Relaxed surfaces of Mn3Co4Ge6 (Cmm2)

Miller indices refer to the conventional cell with roughly a = 5.1 Å, b = 8.7 Å, c = 7.9 Å. A slab's termination, or an adsorbate's site, needn't be the most stable one. Unless it was free, the lattice is the bulk crystal's, which may come from another functional.

A (001) slab (8 Co, 12 Ge and 6 Mn atoms, net moment 22.4 μB), relaxed in r2SCAN with the first 10 atoms held:
26
Lattice="5.0232 0 0 -2.4698 4.3741 0 0 0 28.6503" pbc="T T F"
Co 2.512 0 11.8
Co -1.235 2.187 11.8
Co 1.277 2.187 11.794
Ge 0 0 12.392
Ge 2.516 1.464 13.666
Ge 0.038 2.91 13.666
Ge 0 0 14.984
Mn 2.512 0 15.717
Mn -1.235 2.187 15.717
Co 1.277 2.187 15.738
Ge 0 0 7.179
Mn 2.512 0 7.781
Mn -1.235 2.187 7.781
Co 1.277 2.187 8.014
Mn 0 0 9.811
Ge 2.529 1.456 9.912
Ge 0.025 2.918 9.912
Mn 0 0 17.468
Ge 2.529 1.456 17.78
Ge 0.024 2.918 17.78
Co 2.512 0 19.7
Co -1.235 2.187 19.7
Co 1.277 2.187 19.675
Ge 0 0 19.943
Ge 2.521 1.461 21.638
Ge 0.033 2.913 21.638

A (110) slab (12 Co, 18 Ge and 9 Mn atoms, net moment 33.2 μB), relaxed in r2SCAN with the first 13 atoms held:
39
Lattice="5.0232 0 0 0 7.844 0 0 0 25.9485" pbc="T T F"
Ge 2.533 0.11 11.514
Ge 2.516 3.858 11.524
Co 1.277 1.986 12.247
Co 3.788 1.991 12.247
Co 1.277 5.93 12.247
Mn 3.788 5.909 12.247
Ge 0.021 0.11 12.981
Ge 0.038 3.858 12.971
Co 0.042 1.991 14.434
Ge 2.553 2.583 14.434
Ge 2.553 5.176 14.434
Mn 0.042 5.909 14.434
Mn 2.553 7.79 14.434
Ge 4.95 0.046 7.106
Ge 4.907 3.869 7.073
Mn 1.199 5.874 7.663
Co 3.828 1.944 7.919
Co 1.08 1.977 8.04
Co 3.829 5.908 8.024
Ge 2.461 0.064 8.347
Ge 2.513 3.847 8.315
Mn 4.913 7.76 9.947
Co 2.553 2.006 10.04
Ge 0.012 5.148 10.044
Mn 2.507 5.907 10.014
Ge 0.02 2.602 10.167
Ge 0.083 0.089 15.843
Ge 0.064 3.853 15.987
Co 1.383 1.956 16.539
Co 3.878 1.964 16.646
Mn 1.351 5.886 16.626
Co 3.853 5.908 16.65
Ge 2.597 0.06 17.412
Ge 2.61 3.84 17.492
Mn 0.082 7.834 18.518
Co 2.586 1.895 18.805
Ge 0.097 2.564 18.765
Ge 0.081 5.2 18.869
Mn 2.617 5.964 19.006

A (111) slab (12 Co, 18 Ge and 9 Mn atoms, net moment 30.6 μB), relaxed in r2SCAN with the first 13 atoms held:
39
Lattice="5.0232 0 0 2.4698 8.9812 0 0 0 24.5434" pbc="T T F"
Ge 5.023 4.52 10.96
Ge 2.49 7.655 11.044
Co 1.277 0.669 11.317
Co 3.788 0.674 11.32
Mn 2.512 5.161 11.317
Ge 2.516 2.656 11.597
Mn 5.023 6.803 12.233
Ge 5.061 1.952 12.86
Co 1.277 4.114 13.238
Mn 3.788 4.095 13.227
Co 2.512 8.59 13.23
Ge 2.553 0.126 13.518
Ge 2.533 6.239 13.583
Ge 2.458 0.71 7.11
Ge 2.509 6.817 7.207
Mn 4.988 7.226 7.237
Ge 4.964 4.763 7.528
Co 1.134 2.615 7.689
Co 3.842 2.625 7.673
Mn 4.959 0.127 8.33
Ge 2.508 4.196 8.858
Co 2.582 1.751 9.429
Co 3.763 6.244 9.413
Mn 6.234 6.239 9.376
Ge 4.964 8.383 9.667
Ge 5.052 2.223 9.883
Ge 2.539 2.443 14.827
Ge 4.971 5.492 14.812
Co 6.159 7.482 14.945
Mn 5.058 3.015 15.216
Co 3.718 7.551 15.241
Ge 4.948 0.437 15.519
Co 3.724 1.904 16.95
Ge 2.412 6.673 16.91
Ge 5.216 8.54 16.919
Co 5.144 6.099 16.998
Mn 2.522 4.12 17.07
Mn 1.294 1.694 17.341
Ge 5.021 3.829 17.754

A (010) slab (12 Co, 18 Ge and 9 Mn atoms, net moment 29.6 μB), relaxed in r2SCAN with the first 13 atoms held:
39
Lattice="5.0648 0 0 0 7.844 0 0 0 25.8599" pbc="T T F"
Co 0 1.986 11.478
Ge 2.532 2.583 11.478
Ge 2.532 5.176 11.478
Co 0 5.93 11.478
Mn 2.532 7.79 11.478
Ge 0 0.11 12.933
Ge 0 3.858 12.913
Co 1.266 1.991 13.647
Co 3.799 1.991 13.647
Mn 1.266 5.909 13.647
Mn 3.799 5.909 13.647
Ge 2.532 0.11 14.362
Ge 2.532 3.858 14.382
Ge 0 5.218 7.049
Co 2.532 1.899 7.129
Ge 0 2.567 7.17
Co 2.532 5.938 7.226
Mn 0 7.783 7.382
Ge 2.532 3.839 8.426
Ge 2.532 0.072 8.544
Co 1.273 1.976 9.313
Co 3.792 1.976 9.313
Mn 1.266 5.893 9.318
Mn 3.799 5.893 9.318
Ge 0 3.841 9.983
Ge 0 0.098 10.072
Ge 0 2.588 15.711
Co 2.532 1.989 15.815
Ge 0 5.136 15.807
Co 2.532 5.907 15.836
Mn 0 7.738 15.876
Ge 2.532 0.073 17.43
Ge 2.532 3.82 17.472
Co 1.144 1.948 17.849
Co 3.92 1.948 17.849
Mn 1.226 5.871 18.025
Mn 3.839 5.871 18.025
Ge 0 0.067 18.71
Ge 0 3.809 18.777
